Relaxed point defects in Cu2In2HgS5 (C2221)

Each is one defect in a periodic cell, named by the atoms that it adds and removes. Nearby atoms may have rearranged, and its site needn't be the most stable one. Unless it was free, the lattice is the bulk crystal's, which may come from another functional.

One S vacancy (Cu16Hg8In16S39, charge -2), loosely relaxed in r2SCAN+rVV10:
79
Lattice="0 11.114 0 0 5.557 -11.0877 -14.1538 2.7785 5.5439" pbc="T T T"
S -2.719 6.959 -9.865
S -2.772 12.493 -9.856
S -0.023 15.043 -9.733
In -1.355 5.528 -8.36
In -4.151 8.367 -8.355
In -1.384 11.112 -8.342
In -4.2 13.855 -8.282
Hg -7.07 16.532 -8.188
Hg -7.081 11.205 -8.117
S -8.731 9.541 -7.112
S -0.006 7.059 -6.909
S -8.669 15.069 -6.932
S -5.422 6.881 -6.85
S -2.746 9.732 -6.792
S -2.687 15.247 -6.819
S -5.535 12.556 -6.707
Cu -3.889 5.69 -5.633
In -12.807 8.244 -5.587
Cu -1.319 8.401 -5.572
Cu -4.165 11.105 -5.57
In -12.724 13.812 -5.581
In -9.936 16.674 -5.568
Hg -7.035 8.468 -5.548
Cu -1.338 13.86 -5.538
In -9.874 10.996 -5.332
Hg -7.459 13.977 -4.687
S -5.164 4.432 -4.266
S -2.669 7.075 -4.284
S -2.74 12.492 -4.335
S -5.569 9.962 -4.167
S -14.133 12.337 -4.15
S -8.696 7.06 -4.054
S -11.374 15.261 -4.057
S -11.543 9.594 -3.991
Hg -7.958 11.591 -3.472
Hg -6.996 5.517 -2.907
In -1.425 5.542 -2.78
In -4.228 8.408 -2.822
Cu -12.806 11.053 -2.777
In -1.385 11.107 -2.813
In -4.189 13.864 -2.777
Cu -12.737 16.662 -2.799
Cu -10.08 8.372 -2.723
Cu -10.239 14.149 -2.487
S -8.632 9.756 -1.595
S -11.377 12.439 -1.562
S -11.384 6.895 -1.51
S -5.511 12.251 -1.49
S -8.59 15.187 -1.425
S -14.13 15.416 -1.41
S -5.44 6.876 -1.3
S -2.723 9.702 -1.27
S -2.72 4.113 -1.23
Cu -1.414 8.268 -0.053
Hg -7.049 8.46 -0.089
Cu -4.063 11.172 -0.081
Cu -1.322 2.751 -0.005
Cu -4.085 5.522 -0.036
In -9.916 5.562 0.025
In -12.769 8.291 0.005
In -9.959 11.057 0.007
Hg -6.908 13.671 -0.002
In -12.738 13.888 -0.039
S -5.503 4.288 1.3
S -5.386 9.87 1.292
S -14.144 6.772 1.416
S -14.094 12.362 1.37
S -11.398 4.178 1.505
S -8.646 7.101 1.455
S -11.4 9.69 1.534
S -8.666 12.538 1.486
Cu -10.103 2.733 2.705
Cu -12.731 5.545 2.794
Cu -10.088 8.285 2.828
Cu -12.798 11.051 2.764
S -11.405 12.431 3.981
S -14.14 4.281 4.136
S -11.324 6.82 4.074
S -14.137 9.813 4.16

One S vacancy (Cu16Hg8In16S39, charge -1, atomic moments summing to 0.7 μB), relaxed in r2SCAN+rVV10:
79
Lattice="0 11.114 0 0 5.557 -11.0877 -14.1538 2.7785 5.5439" pbc="T T T"
S -2.762 6.94 -9.877
S -2.736 12.51 -9.848
S -0.004 9.568 -9.711
In -1.375 5.546 -8.347
In -4.145 8.339 -8.324
In -1.372 11.114 -8.318
Hg -7.097 11.177 -8.254
In -4.17 13.872 -8.299
Hg -7.093 16.543 -8.188
S -8.721 9.621 -7.041
S -0.003 7.075 -6.929
S -8.662 15.018 -6.894
S -5.439 6.846 -6.829
S -2.723 9.703 -6.784
S -5.462 12.438 -6.793
S -2.713 15.261 -6.795
In -12.745 8.32 -5.565
In -12.75 13.831 -5.584
Cu -4.028 5.569 -5.545
Cu -1.35 8.328 -5.537
Hg -7.013 8.441 -5.546
Cu -4.077 11.104 -5.535
Cu -1.34 13.89 -5.532
In -9.952 16.658 -5.548
In -9.816 11.179 -5.317
Hg -7.314 13.646 -5.085
S -2.729 6.978 -4.288
S -2.718 12.513 -4.308
S -5.401 15.372 -4.288
S -5.502 9.928 -4.184
S -14.15 17.895 -4.188
S -8.691 7.065 -4.069
S -11.451 9.692 -4.006
S -11.426 15.291 -4.048
Hg -7.654 11.614 -3.32
Hg -7.044 5.54 -2.847
In -1.389 5.543 -2.77
Cu -10.064 8.374 -2.75
In -4.191 8.381 -2.8
Cu -12.819 11.081 -2.807
In -1.371 11.111 -2.774
In -4.182 13.86 -2.765
Cu -12.788 16.689 -2.785
Cu -10.328 14.169 -2.46
S -8.625 9.795 -1.648
S -11.383 6.924 -1.538
S -5.548 12.266 -1.47
S -11.432 12.454 -1.544
S -8.618 15.138 -1.446
S -14.135 15.433 -1.391
S -5.437 6.843 -1.303
S -2.739 4.124 -1.244
S -2.725 9.7 -1.249
Hg -7.066 8.442 -0.138
Cu -4.121 11.126 -0.069
Cu -1.358 2.75 0.001
In -9.952 5.549 -0.013
Cu -4.065 5.542 0.003
In -12.759 8.318 -0.012
Cu -1.36 8.305 -0.011
In -9.958 11.096 -0.018
Hg -6.937 13.706 0.042
In -12.77 13.892 0.002
S -5.467 4.27 1.293
S -5.443 9.835 1.295
S -14.124 6.787 1.402
S -8.669 7.108 1.409
S -14.133 12.344 1.386
S -11.392 4.184 1.511
S -11.38 9.723 1.511
S -8.68 12.546 1.526
Cu -10.086 2.768 2.752
Cu -12.743 5.562 2.786
Cu -10.087 8.307 2.787
Cu -12.779 11.088 2.754
S -11.39 12.447 4
S -14.131 4.31 4.147
S -11.336 6.869 4.06
S -14.133 9.846 4.151

One Hg vacancy (Cu16Hg7In16S40, charge -2), relaxed in r2SCAN+rVV10:
79
Lattice="0 11.114 0 0 5.557 -11.0877 -14.1538 2.7785 5.5439" pbc="T T T"
S -2.754 6.965 -9.831
S -2.738 12.528 -9.84
S -0.001 15.141 -9.715
In -1.389 5.555 -8.317
In -4.206 8.293 -8.251
In -1.38 11.114 -8.316
In -4.181 13.9 -8.312
Hg -7.157 10.921 -8.158
Hg -7.012 16.823 -8.111
S -8.717 15.186 -7.045
S -8.628 9.438 -6.853
S -2.72 9.712 -6.792
S -5.441 12.379 -6.836
S -2.754 15.28 -6.78
S -5.531 7.029 -6.657
Cu -4.116 5.617 -5.585
In -12.755 8.342 -5.553
In -9.941 11.043 -5.592
In -12.73 13.897 -5.551
Cu -1.369 8.325 -5.539
Cu -4.098 11.052 -5.48
Hg -7.073 13.89 -5.543
Cu -1.386 13.886 -5.539
In -9.938 16.731 -5.515
S -5.523 9.637 -4.433
S -2.727 6.952 -4.293
S -8.616 7.223 -4.261
S -2.754 12.506 -4.3
S -0.002 4.023 -4.175
S -5.449 4.29 -4.247
S -0.003 9.587 -4.171
S -14.151 12.372 -4.179
S -8.711 12.578 -4.058
S -11.435 9.762 -4.018
S -11.401 15.321 -4.022
Hg -7.011 10.939 -2.969
Hg -7.174 5.748 -2.918
Cu -10.066 8.281 -2.874
In -1.381 5.555 -2.768
In -4.208 8.376 -2.835
Cu -12.809 11.138 -2.78
In -1.389 11.113 -2.768
Cu -10.087 13.896 -2.779
In -4.183 13.887 -2.768
Cu -12.795 16.688 -2.78
S -11.394 6.931 -1.545
S -8.716 9.596 -1.509
S -11.414 12.487 -1.527
S -8.667 15.202 -1.523
S -14.152 9.873 -1.391
S -14.152 15.44 -1.386
S -5.436 6.83 -1.311
S -2.748 9.695 -1.257
S -5.479 12.35 -1.333
S -2.733 4.138 -1.242
Cu -1.367 2.762 0.014
In -9.967 5.552 -0.011
Cu -4.055 5.554 0.009
In -12.756 8.332 -0.017
Hg -7.057 8.33 0.001
Cu -1.366 8.331 -0.001
In -9.955 11.111 -0.011
Cu -4.078 11.107 0.005
In -12.758 13.905 0.001
Hg -7.054 13.882 -0.007
S -5.438 4.272 1.307
S -5.483 9.865 1.328
S -11.402 4.194 1.532
S -8.663 7.005 1.507
S -11.419 9.753 1.515
S -8.706 12.61 1.493
Cu -10.086 8.324 2.737
Cu -10.063 2.829 2.831
Cu -12.796 5.574 2.76
Cu -12.808 11.125 2.761
S -11.395 6.917 4.01
S -11.426 12.477 4.005
S -14.152 4.321 4.152
S -14.145 9.867 4.161

One In vacancy (Cu16Hg8In15S40, charge -3), relaxed in r2SCAN+rVV10:
79
Lattice="0 11.114 0 0 5.557 -11.0877 -14.1538 2.7785 5.5439" pbc="T T T"
S -2.723 6.944 -9.83
S -2.72 12.514 -9.825
S -0.002 15.146 -9.715
In -1.333 5.568 -8.28
In -4.148 8.326 -8.308
In -1.33 11.119 -8.294
In -4.165 13.909 -8.326
S -8.722 9.591 -7.03
S -8.695 15.152 -7.031
S -5.457 6.8 -6.868
S -2.724 9.707 -6.783
S -5.437 12.383 -6.849
S -2.723 15.258 -6.784
In -9.992 16.665 -5.58
Cu -4.055 5.559 -5.536
In -12.734 8.34 -5.549
Hg -7.042 8.324 -5.542
Cu -1.33 8.321 -5.543
In -9.989 11.112 -5.524
Cu -4.054 11.116 -5.526
In -12.758 13.897 -5.548
Hg -7.07 13.886 -5.537
Cu -1.334 13.883 -5.541
S -2.725 6.965 -4.295
S -2.724 12.53 -4.292
S -5.439 4.285 -4.232
S -5.457 9.86 -4.219
S -14.15 12.352 -4.169
S -8.721 7.06 -4.065
S -8.701 12.618 -4.056
S -11.422 9.746 -4.002
S -11.425 15.323 -4.025
In -1.329 5.549 -2.788
In -4.145 8.347 -2.765
In -1.328 11.102 -2.801
Cu -10.163 13.862 -2.753
Cu -12.813 16.687 -2.766
Hg -7.111 5.566 -2.705
Cu -10.054 8.382 -2.712
Cu -12.743 11.212 -2.729
In -4.166 13.88 -2.746
Hg -7.239 10.96 -2.61
S -11.435 6.937 -1.523
S -11.284 12.384 -1.482
S -8.723 15.165 -1.492
S -14.114 9.885 -1.393
S -14.117 15.406 -1.353
S -2.719 4.162 -1.25
S -5.436 6.874 -1.256
S -8.917 9.743 -1.333
S -5.47 12.402 -1.294
S -2.716 9.726 -1.246
Hg -7.209 8.461 -0.166
In -12.623 13.769 -0.087
Cu -1.365 2.769 0.011
In -10.014 5.553 -0.002
Cu -4.05 5.558 0.015
Cu -1.358 8.328 0.003
Cu -4.083 11.11 0.012
In -12.619 8.471 0.08
Hg -7.202 13.751 0.167
S -5.44 4.234 1.264
S -14.121 6.832 1.336
S -5.475 9.814 1.298
S -8.914 12.461 1.32
S -14.12 12.345 1.376
S -11.439 4.184 1.525
S -8.718 7.047 1.493
S -11.278 9.852 1.474
Hg -7.245 11.255 2.613
Cu -10.048 2.723 2.685
Hg -7.109 5.54 2.728
Cu -10.163 8.37 2.734
Cu -12.738 11.039 2.71
Cu -12.811 5.578 2.755
S -11.415 6.918 4.02
S -11.422 12.49 3.994
S -14.15 4.319 4.162
S -14.142 9.886 4.153

One In vacancy (Cu16Hg8In15S40, charge -2, atomic moments summing to 0.9 μB), loosely relaxed in r2SCAN+rVV10:
79
Lattice="0 11.114 0 0 5.557 -11.0877 -14.1538 2.7785 5.5439" pbc="T T T"
S -2.723 6.944 -9.832
S -2.722 12.514 -9.829
S 0.001 15.143 -9.711
In -1.34 5.568 -8.28
In -4.154 8.326 -8.31
In -1.345 11.122 -8.291
In -4.167 13.911 -8.326
S -8.71 9.586 -7.034
S -8.69 15.159 -7.029
S -5.463 6.796 -6.872
S -2.73 9.704 -6.781
S -5.436 12.383 -6.849
S -2.723 15.259 -6.783
In -12.748 8.339 -5.551
In -12.754 13.897 -5.554
In -9.986 16.662 -5.571
Cu -4.056 5.56 -5.54
Hg -7.032 8.325 -5.539
Cu -1.33 8.321 -5.542
In -9.981 11.111 -5.538
Cu -4.054 11.116 -5.524
Hg -7.065 13.885 -5.538
Cu -1.331 13.882 -5.543
S -2.733 6.969 -4.295
S -2.726 12.531 -4.293
S -5.44 4.285 -4.233
S -5.463 9.867 -4.215
S -14.149 12.358 -4.169
S -8.716 7.061 -4.061
S -8.697 12.609 -4.061
S -11.409 9.738 -4.008
S -11.418 15.315 -4.019
In -1.345 5.548 -2.79
In -4.155 8.348 -2.762
In -1.34 11.106 -2.799
Cu -12.738 11.199 -2.751
Cu -12.8 16.691 -2.768
Hg -7.108 5.556 -2.709
Cu -10.048 8.376 -2.715
Cu -10.152 13.852 -2.746
In -4.172 13.877 -2.747
Hg -7.242 10.96 -2.603
S -11.437 6.948 -1.515
S -11.293 12.377 -1.493
S -8.727 15.162 -1.49
S -14.11 9.888 -1.391
S -14.116 15.409 -1.361
S -5.444 6.868 -1.255
S -8.921 9.734 -1.325
S -5.474 12.396 -1.293
S -2.722 4.159 -1.247
S -2.717 9.725 -1.243
Hg -7.195 8.462 -0.166
In -12.638 13.772 -0.092
Cu -1.362 2.771 0.013
In -10.016 5.552 -0.001
Cu -4.051 5.558 0.014
Cu -1.356 8.33 0.003
Cu -4.082 11.111 0.013
In -12.634 8.47 0.095
Hg -7.19 13.753 0.167
S -5.446 4.236 1.262
S -14.127 6.828 1.343
S -5.477 9.818 1.298
S -8.918 12.471 1.313
S -14.124 12.344 1.379
S -11.441 4.175 1.522
S -8.717 7.047 1.487
S -11.282 9.856 1.491
Hg -7.245 11.258 2.608
Cu -10.042 2.73 2.69
Hg -7.102 5.551 2.728
Cu -10.143 8.376 2.727
Cu -12.736 11.053 2.723
Cu -12.804 5.578 2.753
S -11.408 6.922 4.011
S -11.412 12.493 3.994
S -14.148 4.324 4.159
S -14.145 9.883 4.153

One interstitial S atom (Cu16Hg8In16S41, charge -2), loosely relaxed in r2SCAN+rVV10:
81
Lattice="0 11.114 0 0 5.557 -11.0877 -14.1538 2.7785 5.5439" pbc="T T T"
S -2.747 12.492 -9.823
S -3.748 6.415 -9.186
In -1.468 5.511 -8.494
In -1.341 11.114 -8.323
Hg -7.112 11.206 -8.284
In -4.138 13.891 -8.275
Hg -6.799 16.739 -8.251
In -4.301 8.425 -8.058
S -8.662 15.291 -7.062
S -0.099 7.128 -7.047
S -8.733 9.644 -7.036
S -5.424 12.377 -6.769
S -2.7 9.759 -6.728
S -2.698 15.194 -6.738
S -5.602 6.941 -6.46
In -10.103 11.107 -5.594
Hg -7.154 13.869 -5.603
In -12.726 13.958 -5.58
In -10.049 16.718 -5.581
Cu -4.061 5.482 -5.538
Cu -1.334 8.331 -5.513
In -13.036 8.413 -5.501
Cu -1.341 13.836 -5.508
Cu -4.003 11.152 -5.441
Hg -7.236 8.5 -5.337
S -2.708 6.908 -4.34
S -5.412 15.258 -4.276
S -5.411 9.864 -4.18
S -14.092 12.42 -4.213
S -2.653 12.494 -4.182
S -0.074 9.605 -4.069
S -8.741 12.553 -4.091
S -8.798 7.032 -3.982
S -11.474 9.757 -4.044
S -11.323 15.258 -4.006
S -14.049 17.646 -4.003
Hg -7.079 5.478 -2.944
In -1.299 5.547 -2.808
In -4.098 8.277 -2.793
Cu -10.18 8.402 -2.774
Cu -12.813 11.149 -2.791
Hg -7.078 11.187 -2.729
Cu -10.077 13.831 -2.74
In -4.095 13.862 -2.715
Cu -12.702 16.505 -2.663
In -1.256 11.264 -2.467
S -11.419 6.935 -1.545
S -8.72 9.625 -1.511
S -11.422 12.461 -1.5
S -8.617 15.107 -1.528
S -5.407 6.7 -1.384
S -14.119 15.344 -1.304
S -2.645 4.154 -1.246
S -2.75 9.607 -1.232
S -5.436 12.394 -1.235
Cu -0.873 2.956 -0.446
Hg -7.13 8.1 -0.201
In -9.928 5.548 -0.14
In -12.779 8.476 -0.14
Cu -4.017 5.506 0.014
Cu -4.243 10.852 -0.041
In -9.942 11.139 0.016
Hg -7.029 2.79 0.113
Cu -1.335 8.318 0.081
In -12.775 13.822 0.1
S -1.213 0.891 0.296
S -14.088 6.898 1.229
S -5.644 9.54 1.252
S -11.225 4.151 1.393
S -5.444 4.33 1.362
S -8.752 7.044 1.445
S -11.438 9.808 1.488
S -8.643 12.562 1.557
Cu -12.395 5.875 2.329
Cu -10.023 8.488 2.69
Cu -10.093 2.725 2.793
Cu -12.799 11.17 2.78
S -13.622 4.589 3.632
S -11.307 7.079 3.944
S -14.147 9.895 4.149
S -11.496 12.559 4.069

One interstitial S atom (Cu16Hg8In16S41, charge -1, atomic moments summing to 0.7 μB), loosely relaxed in r2SCAN+rVV10:
81
Lattice="0 11.114 0 0 5.557 -11.0877 -14.1538 2.7785 5.5439" pbc="T T T"
S -2.75 12.504 -9.826
S -3.546 6.413 -9.258
In -1.38 5.488 -8.389
In -1.347 11.127 -8.323
Hg -7.088 11.18 -8.279
In -4.138 13.897 -8.272
Hg -6.912 16.708 -8.267
In -4.253 8.407 -8.113
S -0.06 7.136 -7.008
S -8.72 9.635 -7.035
S -8.681 15.261 -7.032
S -5.413 12.374 -6.771
S -2.693 9.746 -6.743
S -2.694 15.181 -6.719
S -5.556 6.894 -6.586
In -10.074 11.095 -5.574
Hg -7.131 13.858 -5.583
In -12.724 13.968 -5.572
In -10.044 16.728 -5.571
Cu -4.056 5.48 -5.543
Cu -1.333 8.343 -5.506
In -13.015 8.409 -5.502
Cu -3.998 11.133 -5.454
Cu -1.336 13.818 -5.491
Hg -7.18 8.438 -5.402
S -2.722 6.924 -4.355
S -5.418 15.284 -4.269
S -5.42 9.844 -4.207
S -14.088 12.43 -4.202
S -2.667 12.488 -4.186
S -0.065 9.609 -4.072
S -8.733 12.557 -4.075
S -8.765 7.042 -4.002
S -11.477 9.752 -4.036
S -11.326 15.27 -4.004
S -14.069 17.693 -4.036
Hg -7.092 5.47 -2.906
In -1.311 5.589 -2.816
In -4.126 8.267 -2.801
Cu -10.171 8.377 -2.792
Cu -12.807 11.153 -2.789
Hg -7.071 11.16 -2.738
Cu -10.081 13.837 -2.744
In -4.102 13.872 -2.72
Cu -12.715 16.532 -2.697
In -1.301 11.225 -2.495
S -11.416 6.93 -1.543
S -8.727 9.62 -1.516
S -11.427 12.471 -1.499
S -8.644 15.113 -1.506
S -5.432 6.722 -1.364
S -2.658 4.193 -1.266
S -14.119 15.368 -1.322
S -2.77 9.589 -1.235
S -5.43 12.388 -1.237
Cu -0.872 3.015 -0.463
Hg -7.147 8.126 -0.17
In -9.946 5.545 -0.103
In -12.748 8.457 -0.106
Cu -4.262 10.834 -0.054
Cu -4.031 5.529 0.015
In -9.956 11.132 0.006
Hg -7.038 2.778 0.095
Cu -1.344 8.315 0.067
In -12.784 13.834 0.085
S -1.292 0.98 0.233
S -14.11 6.901 1.247
S -5.43 4.303 1.342
S -5.645 9.578 1.281
S -11.274 4.162 1.434
S -8.746 7.03 1.469
S -11.426 9.804 1.51
S -8.67 12.575 1.54
Cu -12.442 5.882 2.383
Cu -10.03 8.46 2.707
Cu -10.096 2.738 2.798
Cu -12.792 11.176 2.779
S -13.655 4.552 3.691
S -11.31 7.063 3.979
S -14.139 9.907 4.15
S -11.489 12.562 4.068

One interstitial Cu atom (Cu17Hg8In16S40, charge +1), relaxed in r2SCAN+rVV10:
81
Lattice="0 11.114 0 0 5.557 -11.0877 -14.1538 2.7785 5.5439" pbc="T T T"
S -2.739 7.02 -9.787
S -2.712 12.508 -9.85
In -1.35 5.535 -8.303
In -1.337 11.13 -8.317
In -4.113 13.881 -8.316
Hg -7.046 16.639 -8.278
Hg -7.206 11.137 -8.245
In -4.058 8.376 -8.089
S -8.733 9.569 -6.998
S -8.705 15.161 -7.028
S -0.001 7.108 -6.932
S -5.431 12.346 -6.873
S -5.427 6.82 -6.778
S -2.72 15.26 -6.774
S -2.631 9.768 -6.683
In -10.043 11.11 -5.557
In -12.775 13.891 -5.557
Hg -7.038 13.856 -5.584
Cu -1.33 13.884 -5.559
Cu -4.01 5.55 -5.507
In -12.772 8.341 -5.534
Hg -7.05 8.318 -5.516
Cu -1.314 8.309 -5.49
Cu -4.056 11.123 -5.517
In -9.996 16.664 -5.54
S -2.724 6.973 -4.277
S -2.681 12.505 -4.332
S -5.438 15.372 -4.285
S -0.002 4.015 -4.166
S -5.425 9.835 -4.221
S -14.15 12.355 -4.166
S -14.151 17.909 -4.165
S -8.74 12.634 -4.089
S -8.721 7.061 -4.046
S -11.43 9.756 -4
S -11.446 15.316 -4.027
Hg -7.295 10.928 -2.926
In -4.093 13.891 -2.852
Hg -7.013 5.623 -2.819
In -1.345 5.565 -2.77
Cu -10.128 8.34 -2.775
Cu -12.81 11.137 -2.77
In -1.345 11.117 -2.759
Cu -10.157 13.895 -2.805
Cu -12.807 16.692 -2.783
In -4.111 8.346 -2.719
S -8.779 15.275 -1.603
S -11.444 6.945 -1.541
S -5.439 12.309 -1.469
S -11.416 12.48 -1.525
S 0.001 7.104 -1.374
S -8.739 9.555 -1.414
S -14.12 15.439 -1.388
S -2.712 4.128 -1.265
S -5.392 6.802 -1.257
S -2.708 9.739 -1.204
Hg -7.459 13.836 -0.142
Cu -1.345 2.77 0.011
Cu -4.017 5.492 0.041
In -10.052 5.584 -0.006
In -12.794 8.34 -0.001
Hg -6.993 8.316 0.015
Cu -1.357 8.33 0.013
In -10.061 11.078 0.024
Cu -4.048 11.174 0.019
In -12.77 13.894 0.005
Cu -4.965 2.459 0.245
S -5.409 9.845 1.299
S -5.359 4.257 1.426
S -14.125 12.357 1.406
S -11.421 4.196 1.536
S -8.707 7.061 1.453
S -8.752 12.543 1.549
S -11.454 9.726 1.562
Cu -10.14 2.775 2.775
Cu -12.809 5.573 2.764
Cu -10.096 8.332 2.758
Cu -12.806 11.127 2.799
S -11.419 6.933 3.993
S -11.421 12.48 4.031
S -14.138 4.33 4.169

One interstitial Hg atom (Cu16Hg9In16S40, charge +2), relaxed in r2SCAN+rVV10:
81
Lattice="0 11.114 0 0 5.557 -11.0877 -14.1538 2.7785 5.5439" pbc="T T T"
S -2.768 6.997 -9.821
S -2.699 12.522 -9.837
S -0.021 9.566 -9.703
S -0.037 15.15 -9.713
In -1.389 5.56 -8.321
In -1.342 11.123 -8.299
In -4.111 13.88 -8.318
In -4.008 8.357 -8.13
Hg -7.339 11.263 -8.135
Hg -6.871 16.473 -8.085
S -8.801 9.57 -7.009
S -8.749 15.171 -7.028
S -0.065 7.151 -6.949
S -5.46 12.386 -6.851
S -2.74 15.276 -6.785
S -5.429 6.902 -6.744
S -2.665 9.779 -6.675
Cu -1.335 13.897 -5.601
Cu -4.026 5.566 -5.524
Cu -1.336 8.347 -5.468
In -12.823 8.369 -5.523
Hg -7.12 8.374 -5.511
In -10.096 11.119 -5.542
Cu -4.102 11.122 -5.513
Hg -7.103 13.844 -5.543
In -12.82 13.891 -5.548
In -10.037 16.681 -5.543
S -2.655 12.474 -4.391
S -2.736 6.974 -4.285
S -5.431 15.347 -4.317
S -5.473 9.845 -4.219
S -0.067 3.99 -4.13
S -8.803 12.661 -4.069
S -8.745 7.045 -4.026
S -11.458 9.761 -3.99
S -11.48 15.324 -4.047
Hg -6.895 5.722 -2.925
Hg -7.34 10.988 -2.91
In -3.998 13.898 -2.934
Cu -10.164 8.337 -2.782
Cu -12.822 11.147 -2.758
In -1.343 11.119 -2.762
Cu -10.178 13.956 -2.77
Cu -12.831 16.701 -2.825
In -1.384 5.58 -2.741
In -4.114 8.364 -2.747
S -8.847 4.375 -1.637
S -11.575 7.028 -1.568
S -5.35 12.211 -1.596
S -11.422 12.491 -1.509
S -0.018 1.575 -1.379
S -0.021 7.112 -1.367
S -8.763 9.539 -1.442
S -14.118 15.456 -1.411
S -2.765 4.142 -1.238
S -5.4 6.845 -1.247
S -2.698 9.719 -1.227
Hg -5.685 2.758 0.012
Cu -1.384 2.779 0.013
In -10.194 5.764 -0.002
Hg -7.029 8.335 0.011
Cu -1.363 8.335 0.013
In -12.961 8.352 0.007
In -10.192 10.928 0.004
Cu -4.032 11.135 -0.008
In -12.807 13.908 0.004
Cu -4.039 5.549 0.064
Hg -8.6 13.914 0.067
S -5.404 9.836 1.272
S -14.121 12.359 1.415
S -11.432 4.214 1.522
S -8.761 7.135 1.458
S -5.378 4.447 1.596
S -11.573 9.669 1.577
S -8.837 12.258 1.688
Cu -10.164 2.739 2.731
Cu -12.821 5.575 2.774
Cu -10.165 8.353 2.778
Cu -12.821 11.139 2.826
S -11.454 6.939 4.009
S -11.473 12.504 4.061

One interstitial In atom (Cu16Hg8In17S40, charge +3), loosely relaxed in r2SCAN+rVV10:
81
Lattice="0 11.114 0 0 5.557 -11.0877 -14.1538 2.7785 5.5439" pbc="T T T"
S -2.694 7.027 -9.778
S -2.755 12.492 -9.844
In -1.286 5.541 -8.309
In -1.22 11.256 -8.325
In -4.058 13.876 -8.257
In -3.722 8.577 -8.061
S -5.335 6.889 -7.066
S -8.697 9.635 -7.031
S 0 7.142 -6.917
S -5.441 12.358 -6.889
S -2.689 15.29 -6.773
S -8.906 14.962 -6.726
S -2.478 9.951 -6.581
Hg -7.009 8.268 -5.73
Cu -4.056 5.598 -5.624
In -12.754 8.351 -5.579
In -10.04 11.117 -5.553
In -12.802 13.912 -5.596
Cu -4.064 11.197 -5.494
Cu -1.33 13.92 -5.502
In -10.076 16.76 -5.463
Cu -1.296 8.311 -5.438
Hg -6.975 13.675 -5.372
S -2.768 6.981 -4.307
S -5.385 9.755 -4.321
S -2.713 12.569 -4.275
S -5.426 15.403 -4.321
S -14.14 17.91 -4.2
S -8.689 7.172 -4.107
S -14.137 12.383 -4.147
S -11.44 9.757 -4.011
S -8.745 12.561 -3.982
S -11.491 15.316 -4.029
Hg -7.011 5.718 -2.957
Hg -7.171 10.804 -2.976
In -1.342 5.593 -2.796
Cu -10.129 8.366 -2.787
Cu -12.798 11.142 -2.767
Cu -10.191 13.901 -2.808
In -4.054 14.006 -2.794
Cu -12.787 16.744 -2.779
In -4.118 8.343 -2.71
In -1.38 11.142 -2.727
S -8.915 4.347 -1.676
S -11.424 6.983 -1.521
S -11.422 12.494 -1.508
S -0.009 1.562 -1.362
S -0.045 7.148 -1.375
S -8.741 9.599 -1.443
S -5.486 12.39 -1.42
S -5.381 6.748 -1.265
S -14.072 15.529 -1.33
S -2.682 4.186 -1.222
S -2.815 9.809 -1.15
Hg -7.356 13.886 -0.94
Hg -7.165 8.087 -0.191
Cu -1.332 2.804 0.027
In -12.773 8.389 0.012
Cu -1.421 8.361 0.02
In -10.015 11.134 0.021
In -12.792 13.89 0.036
Cu -4.054 5.435 0.092
In -10.117 5.636 0.106
Cu -4.141 11.248 0.102
S -5.501 9.734 1.268
S -5.362 4.045 1.367
S -14.118 6.82 1.396
S -8.694 7.055 1.548
S -14.135 12.367 1.475
S -8.505 12.57 1.473
In -5.943 12.626 1.492
S -11.389 4.127 1.576
S -11.405 9.778 1.566
Cu -9.978 2.734 2.739
Cu -12.814 5.506 2.749
Hg -7.057 5.462 2.704
Cu -10.178 8.299 2.781
Hg -7.385 10.203 2.775
Cu -12.786 11.122 2.829
S -11.479 6.885 4.003
S -11.369 12.508 3.979

One interstitial In atom (Cu16Hg8In17S40, charge +1), loosely relaxed in r2SCAN+rVV10:
81
Lattice="0 11.114 0 0 5.557 -11.0877 -14.1538 2.7785 5.5439" pbc="T T T"
S -2.749 6.934 -9.837
S -2.64 12.611 -9.848
S -0.062 9.571 -9.728
S -0.017 15.141 -9.732
In -1.387 5.507 -8.321
In -1.374 11.129 -8.311
In -4.145 13.888 -8.34
Hg -7.041 16.625 -8.275
Hg -7.234 11.234 -8.221
In -3.93 8.279 -8.101
S -8.737 15.147 -7.032
S -0.088 7.105 -6.939
S -8.787 9.601 -6.907
S -5.464 6.857 -6.807
S -5.485 12.415 -6.839
S -2.778 15.266 -6.78
S -2.631 9.764 -6.65
Cu -4.118 11.103 -5.553
In -12.85 13.894 -5.573
Cu -1.349 13.895 -5.617
In -10.017 16.661 -5.553
Cu -4.076 5.561 -5.521
Hg -7.096 8.297 -5.451
In -12.815 8.367 -5.538
In -10.121 11.14 -5.513
Hg -7.068 13.95 -5.525
Cu -1.329 8.316 -5.447
S -2.68 12.467 -4.413
S -2.76 6.966 -4.294
S -0.043 3.978 -4.174
S -5.483 4.323 -4.22
S -5.485 9.86 -4.219
S -8.778 12.657 -4.097
S -11.492 15.304 -4.076
S -8.701 6.964 -4.015
S -11.489 9.76 -3.986
In -4.031 13.904 -2.966
Cu -10.135 8.306 -2.862
Hg -7.327 11.03 -2.862
Cu -10.254 13.844 -2.86
In -1.366 5.569 -2.8
In -4.179 8.326 -2.762
Cu -12.906 11.117 -2.78
In -1.367 11.104 -2.787
Cu -12.837 16.667 -2.834
Hg -7.169 5.408 -2.56
S -11.559 7.014 -1.628
S -5.368 12.288 -1.551
S -11.503 12.452 -1.559
S -8.766 9.519 -1.484
S -8.96 15.116 -1.501
S -0.028 1.553 -1.399
S -0.026 7.109 -1.421
S -14.127 15.441 -1.414
S -2.719 4.122 -1.3
S -5.446 6.798 -1.266
S -2.743 9.71 -1.268
In -10.171 5.709 -0.12
Cu -1.335 8.384 -0.055
In -10.147 11 -0.079
Cu -1.399 2.749 0.002
Hg -5.644 2.927 0.006
Cu -3.901 5.627 -0.049
In -12.899 8.336 -0.017
Hg -7.055 8.311 0.028
Cu -4.067 11.121 -0.037
In -12.79 13.897 -0.011
In -8.203 3.528 1.03
S -5.441 9.842 1.263
S -8.821 7.131 1.44
S -14.118 12.36 1.405
S -11.43 4.217 1.503
S -11.54 9.699 1.514
S -8.917 12.3 1.58
S -4.977 4.538 1.655
Cu -10.166 2.771 2.805
Cu -12.824 5.561 2.762
Cu -10.18 8.371 2.773
Cu -12.8 11.132 2.788
S -11.474 6.939 3.999
S -11.472 12.49 4.057
